Relaxed crystal structures

LaYS3 (Pnma), relaxed in r2SCAN:
{"group": "Pnma", "cell": {"a": 7.427, "b": 10.046, "c": 6.806}, "sites": [["La", "4c", 0.0899, 0.25, 0.4655], ["Y", "4a", 0, 0, 0], ["S", "4c", 0.4452, 0.25, 0.642], ["S", "8d", 0.1881, 0.5712, 0.6802]]}

LaYS3 (R3c), relaxed in r2SCAN:
{"group": "R3c", "cell": {"a": 7.134, "c": 18.524}, "sites": [["La", "6a", 0, 0, 0.297], ["Y", "6a", 0, 0, 0.0068], ["S", "18b", 0.0547, 0.3576, 0.076]]}

PbLaAlS4 (P21), relaxed in r2SCAN:
{"group": "P2_1", "cell": {"a": 6.705, "b": 6.869, "c": 8.103, "beta": 107.93}, "sites": [["Pb", "2a", 0.2719, 0.285, 0.0727], ["La", "2a", 0.2198, 0.2165, 0.5519], ["Al", "2a", 0.232, 0.6999, 0.3117], ["S", "2a", 0.9969, 0.4553, 0.2537], ["S", "2a", 0.0171, -0.0444, 0.2658], ["S", "2a", 0.4321, 0.6409, 0.5859], ["S", "2a", 0.4285, 0.6655, 0.1332]]}

LaAlSnS4 (P21), relaxed in r2SCAN:
{"group": "P2_1", "cell": {"a": 6.717, "b": 7.028, "c": 8.152, "beta": 107.14}, "sites": [["Sn", "2a", 0.2717, 0.295, 0.0717], ["La", "2a", 0.2301, 0.1281, 0.5496], ["Al", "2a", 0.2152, 0.6764, 0.3023], ["S", "2a", 1.0297, 0.4051, 0.2745], ["S", "2a", -0.0316, 0.9024, 0.2531], ["S", "2a", 0.4185, 0.7427, 0.5652], ["S", "2a", 0.4156, 0.6411, 0.1267]]}

PbLaAlS4 (P21), relaxed in r2SCAN:
{"group": "P2_1", "cell": {"a": 6.712, "b": 6.988, "c": 8.24, "beta": 106.92}, "sites": [["Pb", "2a", 0.281, 0.295, 0.0695], ["La", "2a", 0.2258, 0.1492, 0.5488], ["Al", "2a", 0.2198, 0.693, 0.3055], ["S", "2a", 0.0276, 0.4252, 0.2765], ["S", "2a", 0.9766, 0.9231, 0.2553], ["S", "2a", 0.4204, 0.7573, 0.5671], ["S", "2a", 0.4231, 0.6644, 0.1324]]}

LaInSiS4 (P21), relaxed in r2SCAN:
{"group": "P2_1", "cell": {"a": 6.658, "b": 6.716, "c": 8.759, "beta": 107.46}, "sites": [["In", "2a", 0.2673, 0.285, 0.0703], ["La", "2a", 0.2373, 0.1784, 0.5543], ["Si", "2a", 0.2103, 0.7107, 0.3157], ["S", "2a", 0.025, 0.4466, 0.2868], ["S", "2a", 0.986, 0.9454, 0.2711], ["S", "2a", 0.3962, 0.7449, 0.5594], ["S", "2a", 0.3988, 0.7014, 0.1609]]}

TlLaSiS4 (P21), relaxed in r2SCAN:
{"group": "P2_1", "cell": {"a": 6.651, "b": 6.652, "c": 8.734, "beta": 107.38}, "sites": [["Tl", "2a", 0.2651, 0.255, 0.0692], ["La", "2a", 0.2366, 0.2304, 0.5551], ["Si", "2a", 0.2131, 0.7552, 0.3146], ["S", "2a", 0.021, 0.4937, 0.2828], ["S", "2a", 0.991, 0.9943, 0.2698], ["S", "2a", 0.3954, 0.7847, 0.5607], ["S", "2a", 0.403, 0.7541, 0.161]]}

PbLaBS4 (P21), relaxed in r2SCAN:
{"group": "P2_1", "cell": {"a": 6.164, "b": 6.44, "c": 8.356, "beta": 107.31}, "sites": [["Pb", "2a", 0.277, 0.29, 0.065], ["La", "2a", 0.2241, 0.203, 0.5432], ["B", "2a", 0.2014, 0.7124, 0.2936], ["S", "2a", 0.0106, 0.4687, 0.2477], ["S", "2a", 0.0042, 0.95, 0.2395], ["S", "2a", 0.3477, 0.7233, 0.5368], ["S", "2a", 0.4047, 0.7011, 0.1553]]}

SrLaBS4 (P21/m), relaxed in r2SCAN:
{"group": "P2_1/m", "cell": {"a": 6.188, "b": 6.363, "c": 8.252, "beta": 107.72}, "sites": [["Sr", "2e", 0.2111, 0.25, 0.4278], ["La", "2e", 0.2796, 0.25, 0.9531], ["B", "2e", 0.7066, 0.25, 0.7937], ["S", "2e", 0.8592, 0.25, 0.0442], ["S", "2e", 0.9065, 0.25, 0.6504], ["S", "4f", 0.4879, 0.5085, 0.2569]]}

TlLaGeS4 (P21), relaxed in r2SCAN:
{"group": "P2_1", "cell": {"a": 6.738, "b": 6.751, "c": 8.697, "beta": 107.25}, "sites": [["Tl", "2a", 0.264, 0.318, 0.069], ["La", "2a", 0.2354, 0.299, 0.5574], ["Ge", "2a", 0.2187, 0.8285, 0.3145], ["S", "2a", 0.022, 0.5601, 0.2855], ["S", "2a", 0.985, 0.0695, 0.27], ["S", "2a", 0.4113, 0.872, 0.5693], ["S", "2a", 0.4131, 0.8297, 0.1531]]}

LaInSiS4 (Pna21), relaxed in r2SCAN:
{"group": "Pna2_1", "cell": {"a": 16.906, "b": 6.619, "c": 6.718}, "sites": [["In", "4a", 0.7878, 0.4431, 0.285], ["La", "4a", 0.0262, 0.2142, 0.1776], ["Si", "4a", 0.9084, 0.2829, 0.7105], ["S", "4a", 0.8936, 0.1101, 0.4455], ["S", "4a", 0.8869, 0.0751, 0.9448], ["S", "4a", 0.0292, 0.3719, 0.7431], ["S", "4a", 0.8322, 0.5349, 0.7018]]}

PbLaGaS4 (P21), relaxed in r2SCAN:
{"group": "P2_1", "cell": {"a": 6.698, "b": 6.989, "c": 8.248, "beta": 106.71}, "sites": [["Pb", "2a", 0.2784, 0.295, 0.0671], ["La", "2a", 0.2278, 0.1496, 0.5505], ["Ga", "2a", 0.2196, 0.6934, 0.3069], ["S", "2a", 0.0246, 0.4225, 0.2763], ["S", "2a", 0.9739, 0.9271, 0.2555], ["S", "2a", 0.4228, 0.7576, 0.5714], ["S", "2a", 0.4238, 0.6637, 0.1296]]}

PbLaAlS4 (P21), relaxed in r2SCAN:
{"group": "P2_1", "cell": {"a": 6.661, "b": 6.757, "c": 8.098, "beta": 108.93}, "sites": [["La", "2a", 0.2587, 0.24, 0.0629], ["Pb", "2a", 0.2195, 0.2434, 0.5424], ["Al", "2a", 0.2401, 0.7112, 0.3003], ["S", "2a", 0.9969, 0.4706, 0.2218], ["S", "2a", 0.0276, 0.9744, 0.2316], ["S", "2a", 0.4273, 0.6698, 0.5838], ["S", "2a", 0.4414, 0.6715, 0.1261]]}
